Relaxed structures: R32 Ni3S2(21-31) on Cmc21 Si2N2O(110)

3 cells of Ni3S2(21-31) on 4 of Si2N2O(110), with [01-1-4] along [001]; the film is strained by −2.3% and −4.9% in the plane and +3.7% along its normal. The learned potential PET-MAD placed the film on the substrate, for up to three pairs of terminations. DFT then relaxed up to 6 Å on each side of the interface, with the rest of the substrate held and the rest of the film rigid, and the same atoms of each slab alone.

The strained slab of R32 Ni3S2(21-31) alone (63 Ni and 42 S atoms), relaxed in r2SCAN+rVV10:
105
Lattice="-9.6977 0 0 -4.8488 -10.4348 0 0 0 25.92" pbc="T T F"
S -11.969 -8.601 6.638
S -3.887 -5.122 6.638
S -5.504 -1.644 6.638
Ni -10.746 -10.149 7.536
Ni -12.362 -6.671 7.536
Ni -4.28 -3.193 7.536
S -8.733 -9.202 7.555
S -10.349 -5.724 7.555
S -2.268 -2.246 7.555
Ni -13.135 -10.028 7.704
Ni -5.054 -6.55 7.704
Ni -6.67 -3.072 7.704
Ni -10.32 -7.829 7.997
Ni -2.239 -4.351 7.997
Ni -3.855 -0.873 7.997
S -5.432 -9.951 8.428
S -7.048 -6.473 8.428
S -8.665 -2.994 8.428
Ni -5.909 -8.074 9.42
Ni -8.328 -8.043 9.393
S -3.85 -7.143 9.434
Ni -9.944 -4.565 9.393
Ni -7.525 -4.596 9.42
S -5.467 -3.665 9.434
Ni -9.142 -1.118 9.42
Ni -1.863 -1.087 9.393
S -7.083 -0.187 9.434
Ni -13.573 -9.233 9.994
Ni -5.491 -5.755 9.994
Ni -7.107 -2.276 9.994
S -10.315 -7.886 10.301
S -2.233 -4.407 10.301
S -3.849 -0.929 10.301
S -7.075 -8.534 11.24
S -8.692 -5.055 11.24
S -10.308 -1.577 11.24
Ni -9.132 -9.482 11.294
Ni -11.536 -9.439 11.276
Ni -10.749 -6.003 11.294
Ni -3.455 -5.961 11.276
Ni -5.071 -2.482 11.276
Ni -2.667 -2.525 11.294
Ni -8.691 -7.161 11.764
Ni -10.308 -3.682 11.764
Ni -2.226 -0.204 11.764
S -13.54 -9.289 12.192
S -5.458 -5.811 12.192
S -7.075 -2.333 12.192
S -10.284 -9.931 13.116
Ni -6.671 -7.367 13.13
Ni -4.258 -7.399 13.144
S -11.9 -6.452 13.116
Ni -8.287 -3.888 13.13
Ni -5.875 -3.921 13.144
S -3.819 -2.974 13.116
Ni -7.491 -0.442 13.144
Ni -0.205 -0.41 13.13
Ni -11.905 -8.557 13.622
Ni -3.824 -5.079 13.622
Ni -5.44 -1.6 13.622
S -8.696 -7.216 14.018
S -10.312 -3.737 14.018
S -2.231 -0.259 14.018
S -5.427 -7.846 14.931
S -7.043 -4.368 14.931
S -8.66 -0.889 14.931
Ni -9.883 -8.811 15.018
Ni -7.493 -8.791 15.008
Ni -11.5 -5.332 15.018
Ni -9.109 -5.312 15.008
Ni -3.418 -1.854 15.018
Ni -1.028 -1.834 15.008
Ni -5.466 -9.934 15.447
Ni -7.083 -6.455 15.447
Ni -8.699 -2.977 15.447
S -11.852 -8.518 15.892
S -3.771 -5.04 15.892
S -5.387 -1.562 15.892
Ni -13.111 -10.067 16.616
Ni -5.03 -6.589 16.616
Ni -6.646 -3.111 16.616
S -8.539 -9.162 16.92
S -10.155 -5.684 16.92
S -2.073 -2.206 16.92
Ni -10.685 -10.173 17.067
Ni -12.301 -6.695 17.067
Ni -4.22 -3.217 17.067
Ni -10.201 -7.808 17.28
Ni -2.12 -4.329 17.28
Ni -3.736 -0.851 17.28
Ni -6.557 -8.447 17.351
Ni -8.173 -4.969 17.351
Ni -9.789 -1.491 17.351
S -4.874 -9.799 18.225
S -6.49 -6.321 18.225
S -8.106 -2.842 18.225
Ni -12.287 -8.782 18.549
Ni -4.205 -5.304 18.549
Ni -5.822 -1.826 18.549
Ni -4.785 -7.716 18.805
Ni -6.401 -4.238 18.805
Ni -8.018 -0.76 18.805
S -10.975 -10.293 19.338
S -12.591 -6.815 19.338
S -4.51 -3.336 19.338
